Computed properties of VFe4AlSi2 (R3m)

VFe4AlSi2 was built from VFe4AlSi2 (R-3m; itself a constructed crystal) by rearranging the Si and V atoms into a pattern of space group R3m.

Method
r2SCAN: meta-GGA DFT (VASP), gave the structure
PBEsol: plane-wave DFT (VASP), relaxed for itself
MACE-MPA-0: machine-learned potential, relaxed for itself

Computing times, on virtual CPUs of a shared AMD EPYC server
Method | k-points | One run
r2SCAN (VASP) | 9×9×9 | 5.2 min on 16 CPUs
PBEsol (VASP) | 9×9×9 | 3.2 min on 16 CPUs
HSE06 (VASP) | 5×5×5 | 2.8 h on 16 CPUs
MACE-MPA-0 | n/a | under 1 s on 1 CPU
One run is the wall time to compute the 16-atom cell from scratch, at fixed geometry with those k-points, plus any analysis of its bands, orbitals and charges, which differs between methods.

The properties listed below are for a state with no moment on Fe. The density of states is a broadened average over interpolated bands, and can be 20% or more from the value at the Fermi level itself.

Structure
The crystal is trigonal (R3m). Its primitive cell in POSCAR format:
VFe4AlSi2
1.0
-1.9625 3.3991 0
1.9625 3.3991 0
1.9625 1.133 -12.8585
Al Si V Fe
2 4 2 8
Direct
0.2515 0.497 0.7546
0.7482 0.5035 0.2447
0.8771 0.2457 0.6314
0.374 0.252 0.1221
0.6249 0.7502 0.8747
0.9993 0.0015 0.9978
0.1228 0.7545 0.3683
0.5024 0.9952 0.5072
0.939 0.1219 0.8171
0.4381 0.1237 0.3144
0.5624 0.8752 0.6873
0.0603 0.8793 0.181
0.3137 0.3726 0.9411
0.8134 0.3732 0.4403
0.187 0.6259 0.5611
0.6857 0.6286 0.0571

Stability
At 0 K, MACE-MPA-0 finds no imaginary vibration in a supercell of 64 atoms. In r2SCAN another ordering, of space group R-3m, lies 101 meV/atom lower.

Properties
Property | Method and value
Formation energy (eV/atom) | r2SCAN gives −0.276, PBEsol gives −0.566, MACE-MPA-0 gives −0.438
Volume per atom (Å³) | r2SCAN gives 10.72, PBEsol gives 10.69, MACE-MPA-0 gives 10.85
Bulk modulus (GPa) | MACE-MPA-0 gives 234
Density of states within 0.4 eV of E_F (states/eV per atom) | r2SCAN gives 0.39, PBEsol gives 0.49

It has no band gap in r2SCAN, and the states at the Fermi level are mainly Fe d and V d.